Relaxed structures: Cmce Bi2TeO6(110) on R-3m RbErO2(10-11)

2 cells of Bi2TeO6(110) on 4 of RbErO2(10-11), with [1-10] along [2-31-1]; the film is strained by +0.4% and −4.2% in the plane and +1.1% along its normal. The learned potential PET-MAD placed the film on the substrate, for up to three pairs of terminations. DFT then relaxed up to 6 Å on each side of the interface, with the rest of the substrate held and the rest of the film rigid, and the same atoms of each slab alone.

The interface (32 Bi, 28 Er, 152 O, 28 Rb and 16 Te atoms), relaxed in r2SCAN+rVV10:
256
Lattice="-5.1371 -6.5417 0 8.5619 -6.5417 0 0 0 57.6" pbc="T T F"
Rb 3.422 -8.568 6.872
Rb 1.709 -2.026 6.872
O 1.773 -7.29 8.527
O 0.06 -0.748 8.527
O -1.772 -7.322 8.555
O 5.078 -7.322 8.555
Er -0.004 -6.318 9.426
Er 6.846 -6.318 9.426
Er -3.421 -6.214 9.504
Er 3.428 -6.215 9.504
O 3.398 -11.446 10.207
O -1.686 -4.922 10.22
O 1.686 -4.905 10.207
O 5.164 -4.922 10.22
Rb 1.704 -9.286 10.549
Rb -0.009 -2.744 10.549
Rb 5.142 -9.274 10.602
Rb 3.43 -2.732 10.602
O -3.426 -7.016 11.535
O 0.004 -7.041 11.504
O 3.423 -7.016 11.535
O 6.853 -7.041 11.504
Er 3.416 -12.244 12.344
Er -1.704 -5.704 12.349
Er 1.703 -5.702 12.344
Er 5.146 -5.704 12.349
O 1.712 -10.988 13.168
O -3.425 -4.448 13.159
O 0 -4.446 13.168
O 3.424 -4.448 13.159
Rb 0 -8.783 13.839
Rb 3.425 -8.783 13.839
Rb -1.712 -2.241 13.839
Rb 1.712 -2.241 13.839
O -1.712 -6.554 14.498
O 1.712 -6.554 14.498
O 5.137 -6.554 14.498
O 0 -0.013 14.498
Er -3.425 -5.288 15.305
Er 0 -5.288 15.305
Er 3.425 -5.288 15.305
Er 6.85 -5.288 15.305
O 3.425 -10.563 16.111
O -1.712 -4.021 16.111
O 1.712 -4.021 16.111
O 5.137 -4.021 16.111
Rb -1.712 -8.335 16.771
Rb 1.712 -8.335 16.771
Rb 5.137 -8.335 16.771
Rb 0 -1.793 16.771
O -3.425 -6.106 17.43
O 0 -6.106 17.43
O 3.425 -6.106 17.43
O 6.85 -6.106 17.43
Er 3.425 -11.381 18.237
Er -1.712 -4.84 18.237
Er 1.712 -4.84 18.237
Er 5.137 -4.84 18.237
O 1.712 -10.115 19.043
O 5.137 -10.115 19.043
O 0 -3.573 19.043
O 3.425 -3.573 19.043
Rb 0 -7.886 19.703
Rb 3.425 -7.886 19.703
Rb 6.85 -7.886 19.703
Rb 1.712 -1.345 19.703
O 3.425 -12.2 20.362
O -1.712 -5.658 20.362
O 1.712 -5.658 20.362
O 5.137 -5.658 20.362
Er 1.712 -10.933 21.168
Er -3.425 -4.391 21.168
Er 0 -4.391 21.168
Er 3.425 -4.391 21.168
O 0 -9.666 21.975
O 3.425 -9.666 21.975
O -1.712 -3.125 21.975
O 1.712 -3.125 21.975
Rb -1.712 -7.438 22.634
Rb 1.712 -7.438 22.634
Rb 5.137 -7.438 22.634
Rb 0 -0.896 22.634
O 1.715 -11.748 23.267
O -3.417 -5.208 23.279
O -0.01 -5.212 23.306
O 3.416 -5.216 23.29
Er 3.432 -10.513 24.013
Er -1.688 -3.973 24.08
Er 1.708 -3.972 24.135
Er 5.098 -3.98 24.064
O 5.106 -9.17 24.817
O 1.706 -9.216 24.881
O 0 -2.69 24.927
O 3.454 -2.776 25.008
Rb 6.909 -6.97 25.587
Rb -3.414 -6.931 25.864
Rb -0.083 -6.941 25.944
Rb 3.409 -6.938 25.969
O 3.444 -11.279 26.135
O 1.678 -4.795 26.229
O 5.188 -4.834 26.177
O -1.778 -4.673 26.239
Er 1.719 -10.116 26.78
Er 5.113 -9.874 26.803
Er 3.385 -3.637 27.048
Er -0.011 -3.336 27.02
O 6.741 -8.761 27.636
O 1.802 -2.376 27.613
O 0.194 -9.026 27.989
O 3.242 -9.02 27.98
Rb 6.4 -6.191 29.03
Bi 1.646 -8.008 29.282
O 3.56 -5.602 29.259
Bi -2.598 -4.228 29.639
Rb -2.368 -8.144 29.926
O -0.328 -3.597 29.927
O 0.1 -0.598 30.253
O 6.157 -8.844 30.652
O 2.004 -9.418 30.823
O 4.329 -3.603 30.758
O 4.319 -10.926 30.976
O -1.986 -5.642 31.013
Te -0.56 -2.074 31.046
O 0.032 -7.596 31.066
Te 3.687 -5.288 31.089
O 2.677 -6.787 31.513
O 5.352 -5.942 31.833
Bi 3.901 -8.951 31.953
O 0.984 -2.665 32.002
Bi -0.004 -5.714 32.052
Bi 0.416 -9.191 32.446
Bi -3.739 -5.819 32.553
O 7.382 -7.876 32.722
O 2.739 -4.588 32.681
O -1.862 -8.43 33.144
O 2.468 -11.734 33.158
O 4.726 -10.434 33.605
Te 6.292 -6.403 33.612
O -1.697 -5.528 33.599
O 2.526 -8.849 33.656
O 0.457 -7.117 33.681
Te 1.978 -3.089 33.689
O 4.947 -7.6 34.01
O 0.619 -4.223 34.232
Bi 2.52 -6.816 34.619
O 5.425 -4.937 34.621
Bi -1.75 -3.519 34.664
O 1.2 -1.581 34.663
Bi 3.172 -10.337 35.248
O 7.201 -7.042 35.215
O 2.948 -3.748 35.224
Bi -1.087 -7.062 35.25
O 0.213 -9.048 35.762
O -4.068 -5.777 35.762
O 5.225 -9.849 36.24
O 3.061 -8.246 36.243
O 0.944 -6.578 36.24
O -1.22 -4.975 36.243
Te 4.573 -4.141 36.241
Te 0.292 -0.871 36.241
O 3.798 -5.78 36.714
O -0.483 -2.509 36.714
Bi 5.099 -7.767 37.172
Bi 0.818 -4.496 37.172
O 1.017 -10.898 37.372
O -3.264 -7.627 37.372
O 7.813 -6.646 37.696
O 3.532 -3.375 37.696
Bi 1.485 -8.006 37.887
Bi -2.796 -4.735 37.887
O 3.403 -10.502 38.301
O -0.878 -7.231 38.301
Te 2.065 -11.694 38.819
O 5.714 -9.224 38.83
Te -2.216 -8.423 38.819
O 3.556 -7.621 38.808
O 1.433 -5.953 38.83
O -0.725 -4.35 38.808
O 5.866 -6.347 39.336
O 1.585 -3.076 39.336
Bi 3.503 -5.567 39.755
Bi -0.778 -2.296 39.755
O 1.462 -10.198 39.942
O -2.819 -6.927 39.942
O 3.118 -12.493 40.26
O -1.163 -9.222 40.26
Bi 4.17 -9.077 40.47
Bi -0.111 -5.806 40.47
O 1.196 -7.797 40.919
O -3.085 -4.526 40.919
Te 0.418 -9.432 41.397
O 6.208 -8.598 41.397
O 4.043 -6.995 41.4
Te -3.863 -6.161 41.397
O 1.927 -5.327 41.397
O -0.238 -3.724 41.4
O 4.78 -4.529 41.871
O 0.499 -1.258 41.871
Bi 6.082 -6.516 42.329
Bi 1.801 -3.245 42.329
O 1.999 -9.647 42.529
O -2.282 -6.376 42.529
O 3.658 -11.936 42.853
O -0.623 -8.665 42.853
Bi 2.468 -6.755 43.044
Bi -1.813 -3.484 43.044
O 4.385 -9.251 43.458
O 0.104 -5.98 43.458
Te 3.047 -10.443 43.976
O 6.696 -7.973 43.987
Te -1.234 -7.172 43.976
O 4.538 -6.37 43.965
O 2.415 -4.702 43.987
O 0.257 -3.099 43.965
O 1.711 -11.637 44.492
O -2.57 -8.367 44.492
Bi 4.557 -4.323 45.014
Bi 0.276 -1.052 45.014
O 2.372 -8.948 45.064
O -1.909 -5.677 45.064
O 4.047 -11.201 45.507
O -0.234 -7.931 45.507
Bi 5.178 -7.838 45.553
Bi 0.897 -4.567 45.553
O 2.156 -6.625 46.116
O -2.124 -3.354 46.116
Te 1.363 -8.239 46.594
O 7.172 -7.376 46.634
O 5.052 -5.789 46.597
Te -2.918 -4.968 46.594
O 2.891 -4.105 46.634
O 0.771 -2.518 46.597
O 0.679 -9.896 47.043
O -3.602 -6.625 47.043
O 3.125 -8.538 47.656
O -1.156 -5.267 47.656
Bi 7.036 -5.436 47.812
Bi 2.755 -2.165 47.812
O 4.662 -10.772 48.134
O 0.381 -7.502 48.134
Bi 3.406 -5.694 48.225
Bi -0.875 -2.423 48.225
Te 3.883 -9.316 49.241
Te -0.398 -6.045 49.241
O 5.366 -5.567 49.245
O 1.085 -2.296 49.245
O 7.462 -7.076 49.351
O 3.181 -3.805 49.351
O 5.685 -9.089 49.827
O 1.404 -5.818 49.827
O 2.684 -10.439 49.986
O -1.596 -7.168 49.986
O 3.675 -7.626 50.141
O -0.606 -4.355 50.141
Bi 5.804 -7.021 50.681
Bi 1.523 -3.75 50.681

The strained slab of Cmce Bi2TeO6(110) alone (32 Bi, 96 O and 16 Te atoms), relaxed in r2SCAN+rVV10:
144
Lattice="-5.1371 -6.5417 0 8.5619 -6.5417 0 0 0 34.56" pbc="T T F"
Bi 1.865 -7.573 6.711
Bi -2.416 -4.301 6.71
O 6.238 -8.678 7.347
O 1.957 -5.408 7.347
O 3.903 -6.949 7.425
O -0.379 -3.678 7.427
O 4.462 -3.775 7.474
O 0.18 -0.504 7.475
O 4.596 -10.8 8.132
O 2.339 -9.116 8.063
O 0.315 -7.531 8.132
O -1.943 -5.844 8.063
Te 3.67 -5.223 8.179
Te -0.612 -1.952 8.18
Bi 4.248 -8.889 9.177
Bi -0.034 -5.619 9.177
O 5.22 -5.732 9.281
O 0.941 -2.458 9.281
Bi 0.636 -9.171 9.578
Bi -3.645 -5.899 9.577
O 7.023 -7.988 9.788
O 2.743 -4.716 9.788
O 2.514 -11.814 10.322
O -1.766 -8.543 10.322
O 4.753 -10.463 10.777
O 2.567 -8.816 10.752
O 0.473 -7.193 10.777
Te 6.257 -6.364 10.825
O -1.715 -5.546 10.752
Te 1.976 -3.093 10.825
O 4.923 -7.533 11.365
O 0.641 -4.261 11.364
Bi 2.53 -6.813 11.85
O 5.558 -4.876 11.877
Bi -1.751 -3.542 11.85
O 1.277 -1.605 11.877
O 7.239 -7.113 12.349
O 2.958 -3.842 12.349
Bi 3.21 -10.377 12.372
Bi -1.071 -7.106 12.372
O 0.211 -9.054 12.938
O -4.07 -5.783 12.938
O 5.223 -9.855 13.415
O 3.059 -8.252 13.418
O 0.943 -6.584 13.415
O -1.222 -4.981 13.418
Te 4.571 -4.148 13.416
Te 0.29 -0.877 13.416
O 3.796 -5.786 13.89
O -0.485 -2.516 13.89
Bi 5.098 -7.773 14.347
Bi 0.817 -4.502 14.347
O 1.015 -10.904 14.548
O -3.266 -7.633 14.548
O 7.811 -6.652 14.872
O 3.53 -3.381 14.872
Bi 1.483 -8.012 15.063
Bi -2.798 -4.741 15.063
O 3.401 -10.508 15.476
O -0.88 -7.237 15.476
Te 2.063 -11.7 15.995
O 5.712 -9.23 16.006
Te -2.218 -8.429 15.995
O 3.554 -7.627 15.984
O 1.431 -5.959 16.006
O -0.727 -4.357 15.984
O 5.864 -6.353 16.511
O 1.583 -3.082 16.511
Bi 3.501 -5.573 16.93
Bi -0.78 -2.302 16.93
O 1.46 -10.204 17.118
O -2.821 -6.933 17.118
O 3.117 -12.499 17.436
O -1.165 -9.228 17.436
Bi 4.168 -9.083 17.645
Bi -0.112 -5.812 17.645
O 1.194 -7.803 18.095
O -3.087 -4.532 18.095
Te 0.416 -9.438 18.573
O 6.206 -8.604 18.572
O 4.041 -7.001 18.575
Te -3.865 -6.167 18.573
O 1.925 -5.333 18.572
O -0.24 -3.73 18.575
O 4.779 -4.535 19.047
O 0.498 -1.265 19.047
Bi 6.08 -6.522 19.504
Bi 1.799 -3.251 19.504
O 1.997 -9.653 19.704
O -2.283 -6.383 19.704
O 3.656 -11.942 20.029
O -0.625 -8.672 20.029
Bi 2.466 -6.761 20.219
Bi -1.815 -3.49 20.219
O 4.383 -9.257 20.633
O 0.103 -5.986 20.633
O 4.536 -6.376 21.14
O 0.255 -3.106 21.14
Te 3.045 -10.449 21.151
O 6.694 -7.979 21.162
Te -1.236 -7.178 21.151
O 2.413 -4.708 21.162
O 1.71 -11.644 21.668
O -2.572 -8.373 21.668
O 2.37 -8.954 22.24
O -1.911 -5.683 22.24
Bi 4.555 -4.329 22.189
Bi 0.274 -1.058 22.189
O 4.045 -11.208 22.682
O -0.236 -7.937 22.682
Bi 5.176 -7.844 22.728
Bi 0.895 -4.573 22.728
O 2.155 -6.631 23.291
O -2.126 -3.36 23.291
Te 1.361 -8.245 23.77
O 7.17 -7.383 23.809
O 5.05 -5.795 23.773
Te -2.92 -4.974 23.77
O 2.889 -4.112 23.809
O 0.769 -2.525 23.773
O 0.677 -9.902 24.218
O -3.604 -6.631 24.218
O 3.123 -8.544 24.832
O -1.158 -5.273 24.832
Bi 7.034 -5.442 24.988
Bi 2.754 -2.172 24.988
O 4.66 -10.779 25.309
O 0.379 -7.508 25.309
Bi 3.404 -5.7 25.401
Bi -0.877 -2.429 25.401
Te 3.881 -9.322 26.417
Te -0.4 -6.052 26.417
O 5.364 -5.573 26.42
O 1.083 -2.303 26.42
O 7.46 -7.082 26.526
O 3.179 -3.811 26.526
O 5.683 -9.095 27.003
O 1.402 -5.824 27.003
O 2.683 -10.445 27.161
O -1.598 -7.175 27.161
O 3.673 -7.632 27.316
O -0.608 -4.361 27.316
Bi 5.802 -7.027 27.857
Bi 1.521 -3.756 27.857

The interface (32 Bi, 28 Er, 152 O, 28 Rb and 16 Te atoms), relaxed in r2SCAN+rVV10:
256
Lattice="-5.1371 -6.5417 0 8.5619 -6.5417 0 0 0 56" pbc="T T F"
Rb 3.422 -8.568 6.617
Rb 1.709 -2.026 6.617
O -1.772 -7.322 8.3
O 1.773 -7.29 8.272
O 5.078 -7.322 8.3
O 0.06 -0.748 8.272
Er -0.004 -6.318 9.171
Er 6.846 -6.318 9.171
Er -3.421 -6.214 9.249
Er 3.428 -6.215 9.249
O 3.398 -11.446 9.952
O -1.686 -4.922 9.965
O 1.686 -4.905 9.952
O 5.164 -4.922 9.965
Rb 1.704 -9.286 10.294
Rb 5.142 -9.274 10.347
Rb -0.009 -2.744 10.294
Rb 3.43 -2.732 10.347
O 0.004 -7.041 11.249
O 6.853 -7.041 11.249
O -3.426 -7.016 11.28
O 3.423 -7.016 11.28
Er 3.416 -12.244 12.089
Er -1.704 -5.704 12.094
Er 1.703 -5.702 12.089
Er 5.146 -5.704 12.094
O 1.712 -10.988 12.913
O -3.425 -4.448 12.905
O 0 -4.446 12.913
O 3.424 -4.448 12.905
Rb 0 -8.783 13.584
Rb 3.425 -8.783 13.584
Rb -1.712 -2.241 13.584
Rb 1.712 -2.241 13.584
O -1.712 -6.554 14.243
O 1.712 -6.554 14.243
O 5.137 -6.554 14.243
O 0 -0.013 14.243
Er -3.425 -5.288 15.05
Er 0 -5.288 15.05
Er 3.425 -5.288 15.05
Er 6.85 -5.288 15.05
O 3.425 -10.563 15.856
O -1.712 -4.021 15.856
O 1.712 -4.021 15.856
O 5.137 -4.021 15.856
Rb -1.712 -8.335 16.516
Rb 1.712 -8.335 16.516
Rb 5.137 -8.335 16.516
Rb 0 -1.793 16.516
O -3.425 -6.106 17.175
O 0 -6.106 17.175
O 3.425 -6.106 17.175
O 6.85 -6.106 17.175
Er 3.425 -11.381 17.982
Er -1.712 -4.84 17.982
Er 1.712 -4.84 17.982
Er 5.137 -4.84 17.982
O 1.712 -10.115 18.788
O 5.137 -10.115 18.788
O 0 -3.573 18.788
O 3.425 -3.573 18.788
Rb 0 -7.886 19.448
Rb 3.425 -7.886 19.448
Rb 6.85 -7.886 19.448
Rb 1.712 -1.345 19.448
O 3.425 -12.2 20.107
O -1.712 -5.658 20.107
O 1.712 -5.658 20.107
O 5.137 -5.658 20.107
Er 1.712 -10.933 20.914
Er -3.425 -4.391 20.914
Er 0 -4.391 20.914
Er 3.425 -4.391 20.914
O 0 -9.666 21.72
O 3.425 -9.666 21.72
O -1.712 -3.125 21.72
O 1.712 -3.125 21.72
Rb -1.712 -7.438 22.38
Rb 1.712 -7.438 22.38
Rb 5.137 -7.438 22.38
Rb 0 -0.896 22.38
O 1.742 -11.711 23.041
O -3.46 -5.187 23.042
O -0.023 -5.246 23.022
O 3.459 -5.231 23.027
Er 1.675 -3.999 23.82
Er 5.136 -3.98 23.808
Er 3.456 -10.447 23.857
Er -1.707 -3.953 23.857
O 0 -2.768 24.61
O 3.444 -2.714 24.619
O 1.716 -9.168 24.736
O 5.123 -9.199 24.691
Rb -3.597 -7.009 25.234
Rb 6.917 -6.972 25.287
Rb 0.051 -6.937 25.498
Rb 3.461 -6.984 25.713
O 1.735 -4.864 25.873
O 5.236 -4.763 25.946
O -1.796 -4.794 25.964
O 3.414 -11.141 26.087
Er 3.318 -3.541 26.591
Er 1.678 -9.986 26.69
Er 5.309 -10.002 26.797
Er 0.019 -3.488 26.839
O 1.728 -2.322 27.163
O -1.624 -2.188 27.198
O -0.144 -9.075 27.646
Rb -2.057 -6.828 27.866
O 3.036 -8.606 28.23
Rb 5.776 -6.525 28.321
O -0.155 -5.048 28.76
O 5.163 -10.003 29.114
Bi 0.12 -9.191 29.829
O 2.683 -10.617 29.962
Te 3.778 -9.076 29.973
Bi -4.415 -5.938 29.952
O -1.083 -7.191 30.156
O 3.202 -3.199 30.298
O 4.543 -7.468 30.415
O 7.35 -6.522 30.426
O 5.22 -4.811 30.371
O 0.951 -1.464 30.423
Te -0.398 -5.5 30.536
Bi 3.279 -5.265 31.205
O -2.126 -5.093 31.23
O 0.429 -4.006 31.204
O 2.192 -8.374 31.317
Bi -1.019 -2.041 31.308
O 4.615 -9.687 31.85
Bi -2.605 -8.388 31.9
Bi 1.588 -11.602 31.985
O 0.552 -6.341 31.984
O -4.398 -5.779 32.182
O -0.138 -9.078 32.399
Te 1.224 -7.924 32.932
O 6.903 -7.143 32.944
O 4.723 -5.536 32.875
Te -3.153 -4.542 32.897
O 2.643 -3.896 32.911
O 0.503 -2.167 32.972
O -1.791 -3.431 33.459
O 2.516 -6.783 33.6
Bi 4.797 -7.541 33.889
O -2.414 -6.096 33.904
Bi 0.552 -4.239 33.856
O 1.9 -9.441 33.961
O 4.388 -10.577 34.441
O 0.116 -7.267 34.446
Bi 4.128 -3.981 34.568
Bi -0.133 -0.732 34.599
O 2.014 -11.801 35.042
O -2.267 -8.53 35.042
Te 2.792 -10.166 35.52
O 6.42 -7.729 35.52
Te -1.489 -6.895 35.52
O 4.304 -6.061 35.522
O 2.139 -4.458 35.52
O 0.023 -2.791 35.522
O 3.567 -8.527 35.994
O -0.714 -5.256 35.994
Bi 2.265 -6.54 36.452
Bi -2.016 -3.27 36.452
O 1.21 -9.951 36.652
O -3.071 -6.68 36.652
O 3.833 -10.932 36.976
O -0.448 -7.661 36.976
Bi 5.879 -6.301 37.167
Bi 1.598 -3.03 37.167
O 3.962 -3.805 37.581
O -0.319 -0.535 37.581
Te 0.163 -9.155 38.099
O 5.932 -8.354 38.11
O 3.809 -6.686 38.088
Te -4.118 -5.884 38.099
O 1.651 -5.083 38.11
O -0.472 -3.415 38.088
O 1.498 -7.96 38.615
O -2.782 -4.69 38.615
Bi 3.861 -8.74 39.034
Bi -0.42 -5.469 39.034
O 0.765 -10.651 39.222
O -3.516 -7.38 39.222
O 3.39 -11.627 39.54
O -0.891 -8.356 39.54
Bi 3.194 -5.23 39.749
Bi -1.087 -1.959 39.749
O 6.169 -6.51 40.199
O 1.888 -3.239 40.199
Te 1.81 -11.417 40.677
O 5.438 -8.98 40.676
Te -2.471 -8.146 40.677
O 3.322 -7.312 40.679
O 1.157 -5.709 40.676
O -0.959 -4.042 40.679
O 2.584 -9.778 41.151
O -1.697 -6.507 41.151
Bi 1.283 -7.792 41.608
Bi -2.998 -4.521 41.608
O 5.365 -4.66 41.809
O 1.084 -1.389 41.809
O 2.851 -12.183 42.133
O -1.43 -8.912 42.133
Bi 4.897 -7.552 42.324
Bi 0.616 -4.281 42.324
O 2.979 -5.056 42.737
O -1.302 -1.786 42.737
O 2.827 -7.937 43.245
O -1.454 -4.666 43.245
O 4.95 -9.605 43.267
O 0.669 -6.334 43.267
Te 4.317 -3.864 43.256
Te 0.037 -0.594 43.256
O 0.516 -9.211 43.772
O -3.765 -5.941 43.772
Bi 2.87 -9.95 44.231
Bi -1.411 -6.679 44.231
O 5.232 -5.29 44.274
O 0.951 -2.019 44.274
O 7.617 -6.482 44.848
O 3.336 -3.211 44.848
Bi 2.149 -6.48 44.918
Bi -2.132 -3.209 44.918
O 5.11 -7.734 45.242
O 0.829 -4.463 45.242
Te 5.946 -6.191 45.829
Te 1.665 -2.921 45.829
O 4.454 -10.206 45.896
O 2.314 -8.557 45.879
O 0.173 -6.936 45.896
O -1.967 -5.286 45.879
O 1.593 -11.173 46.591
O -2.688 -7.902 46.591
O 4.213 -5.618 46.649
O -0.068 -2.348 46.649
Bi 0.319 -8.973 46.868
Bi -3.963 -5.702 46.868
O 6.661 -6.971 47.461
O 2.381 -3.701 47.461
Bi 3.846 -8.821 47.678
Bi -0.435 -5.55 47.678
O 6.14 -9.529 48.11
O 1.859 -6.258 48.11
Te 3.429 -5.328 48.37
Te -0.852 -2.057 48.37
O 3.826 -10.882 48.451
O 1.769 -9.29 48.47
O -0.455 -7.611 48.451
O -2.512 -6.019 48.47
Bi 1.834 -11.386 48.89
Bi -2.447 -8.116 48.89
O 4.32 -3.852 49.078
O 0.039 -0.581 49.078
O 4.346 -6.616 49.309
O 0.065 -3.345 49.309

The strained slab of Cmce Bi2TeO6(110) alone (32 Bi, 96 O and 16 Te atoms), relaxed in r2SCAN+rVV10:
144
Lattice="-5.1371 -6.5417 0 8.5619 -6.5417 0 0 0 33.6" pbc="T T F"
O 5.014 -10.222 6.971
Bi 0.163 -9.233 7.026
O 0.757 -6.955 6.984
Bi -4.107 -5.966 7.03
O 2.401 -9.859 7.411
O 4.613 -7.396 7.372
O -1.862 -6.605 7.413
O 0.348 -4.133 7.378
O 7.594 -6.367 7.758
O 5.349 -4.732 7.787
O 3.309 -3.099 7.766
O 1.071 -1.46 7.795
Te 3.971 -8.999 7.899
Te -0.298 -5.735 7.902
Bi 3.386 -5.229 8.498
Bi -0.893 -1.955 8.5
O 2.869 -7.969 9.249
O -1.414 -4.699 9.239
Bi 1.698 -11.629 9.326
O 0.21 -8.857 9.336
Bi -2.58 -8.361 9.335
O -4.071 -5.584 9.332
O 4.977 -9.431 9.486
O 0.693 -6.162 9.496
O 4.78 -5.541 10.234
O 0.499 -2.27 10.238
O 6.941 -7.162 10.279
O 2.657 -3.895 10.284
Te 1.323 -7.807 10.425
Te -2.956 -4.533 10.42
Bi 4.786 -7.502 11.326
Bi 0.507 -4.23 11.327
O 1.776 -9.411 11.43
O 2.43 -6.67 11.366
O -2.502 -6.137 11.428
O -1.85 -3.395 11.361
O 4.231 -10.653 11.734
O -0.05 -7.387 11.739
Bi 4.082 -4.018 11.989
Bi -0.199 -0.746 11.989
O 2.009 -11.807 12.486
O -2.272 -8.536 12.486
Te 2.787 -10.172 12.964
O 6.415 -7.735 12.963
Te -1.494 -6.901 12.964
O 4.299 -6.068 12.966
O 2.134 -4.464 12.963
O 0.018 -2.797 12.966
O 3.561 -8.533 13.438
O -0.72 -5.262 13.438
Bi 2.26 -6.547 13.895
Bi -2.021 -3.276 13.895
O 1.205 -9.957 14.096
O -3.076 -6.686 14.096
O 3.828 -10.939 14.42
O -0.453 -7.668 14.42
Bi 5.874 -6.307 14.611
Bi 1.593 -3.037 14.611
O 3.956 -3.812 15.024
O -0.325 -0.541 15.024
Te 0.157 -9.161 15.543
O 3.804 -6.692 15.532
Te -4.124 -5.89 15.543
O -0.477 -3.421 15.532
O 5.927 -8.361 15.554
O 1.646 -5.09 15.554
O 1.493 -7.967 16.059
O -2.788 -4.696 16.059
Bi 3.856 -8.746 16.478
Bi -0.425 -5.475 16.478
O 0.76 -10.657 16.666
O -3.521 -7.386 16.666
O 3.385 -11.633 16.984
O -0.896 -8.362 16.984
Bi 3.189 -5.237 17.193
Bi -1.092 -1.966 17.193
O 6.164 -6.516 17.642
O 1.883 -3.246 17.642
Te 1.804 -11.423 18.121
O 5.433 -8.986 18.12
Te -2.477 -8.152 18.121
O 3.317 -7.319 18.123
O 1.152 -5.715 18.12
O -0.965 -4.048 18.123
O 2.579 -9.784 18.595
O -1.702 -6.513 18.595
Bi 1.277 -7.798 19.052
Bi -3.003 -4.527 19.052
O 5.36 -4.666 19.253
O 1.079 -1.395 19.253
O 2.845 -12.189 19.577
O -1.436 -8.919 19.577
Bi 4.892 -7.558 19.767
Bi 0.611 -4.288 19.767
O 2.974 -5.063 20.181
O -1.307 -1.792 20.181
O 4.944 -9.611 20.71
O 2.821 -7.943 20.688
O 0.663 -6.341 20.71
O -1.46 -4.672 20.688
Te 4.312 -3.871 20.7
Te 0.031 -0.6 20.7
O 0.511 -9.218 21.216
O -3.77 -5.947 21.216
Bi 2.865 -9.957 21.675
Bi -1.416 -6.686 21.675
O 5.227 -5.296 21.718
O 0.946 -2.026 21.718
O 7.612 -6.488 22.292
O 3.331 -3.217 22.292
Bi 2.143 -6.486 22.362
Bi -2.138 -3.215 22.362
O 5.105 -7.74 22.686
O 0.824 -4.469 22.686
O 4.449 -10.213 23.34
O 2.309 -8.563 23.323
O 0.168 -6.942 23.34
Te 5.94 -6.198 23.273
O -1.972 -5.292 23.323
Te 1.659 -2.927 23.273
O 1.588 -11.179 24.035
O -2.693 -7.908 24.035
O 4.208 -5.625 24.093
O -0.073 -2.354 24.093
Bi 0.313 -8.979 24.312
Bi -3.968 -5.708 24.312
O 6.656 -6.978 24.905
O 2.375 -3.707 24.905
Bi 3.841 -8.827 25.122
Bi -0.44 -5.556 25.122
O 6.135 -9.535 25.554
O 1.854 -6.264 25.554
Te 3.424 -5.334 25.814
Te -0.857 -2.063 25.814
O 3.821 -10.888 25.895
O 1.764 -9.296 25.914
O -0.46 -7.617 25.895
O -2.517 -6.025 25.914
Bi 1.829 -11.393 26.334
Bi -2.452 -8.122 26.334
O 4.315 -3.858 26.522
O 0.034 -0.587 26.522
O 4.34 -6.622 26.753
O 0.059 -3.351 26.753
